Triclinic Cs2Ag2ZrSe4 from first principles

This crystal was modelled from Cs2Li2ZrSe4 (C222; itself a constructed crystal) by replacing Li by Ag, then rearranging the Ag and Zr atoms into a pattern of space group P1.

The geometry is from r2SCAN (VASP, 450 eV cutoff). Values from the hybrid HSE06 (VASP) follow a separate relaxation.

Computing times, on virtual CPUs of a shared Intel Xeon server
Method | k-points | One run
r2SCAN (VASP) | 3×3×3 | not given
r2SCAN (GPAW) | 3×3×3 | 22 min on 8 CPUs
HLE17 (VASP) | 3×3×3 | not given
HSE06 (VASP) | 2×2×2 | not given
One run is the wall time to compute the 18-atom cell from scratch, at fixed geometry with those k-points, plus any analysis of its bands, orbitals and charges, which differs between methods. Semilocal runs correct the energies, forces and stresses of HSE06 (VASP) for a coarse k-mesh, and a single run's time leaves them out.

An atom moved by 0.9 Å as the cell relaxed, so its bonds may not be those that it was built with. The HSE06 k-mesh is coarse, which can put its gap about 0.1 eV off.

The crystal is triclinic, P1 (No. 1), with a = 7.890 Å, b = 8.762 Å, c = 9.747 Å, α = 90.0°, β = 70.2°, γ = 73.8°. Its sites are Ag (0.931, 0.020, 0.935), (0.933, 0.515, 0.936), (0.005, 0.749, 0.748), (0.019, 0.247, 0.279); Zr (0.022, 0.495, 0.515), (0.015, 0.997, 0.519); Se (0.866, 0.284, 0.076), (0.807, 0.797, 0.565), (0.224, 0.449, 0.253), (0.232, 0.944, 0.661), (0.234, 0.440, 0.661), (0.208, 0.939, 0.257), (0.746, 0.814, 0.019), (0.806, 0.301, 0.573); Cs (0.409, 0.651, 0.919), (0.569, 0.101, 0.337), (0.570, 0.614, 0.343), (0.404, 0.144, 0.905).

Property | Method and value
Band gap (eV) | r2SCAN gives 1.22, HSE06 gives 2.10
Formation energy (eV/atom) | r2SCAN gives −1.065, HSE06 gives −1.037
Volume per atom (Å³) | r2SCAN gives 33.64, HSE06 gives 34.90
Harmonic-mean electron mass (m_e) | r2SCAN gives 1.227

In r2SCAN the gap is indirect; the valence edge is mainly Se p and Ag d; the conduction edge is mainly Zr d.

At 0 K, the machine-learned potential PET-MAD-S 1.6+D3(BJ) finds no imaginary vibration in a supercell of 72 atoms. In r2SCAN another ordering, of space group C222, lies 117 meV/atom lower.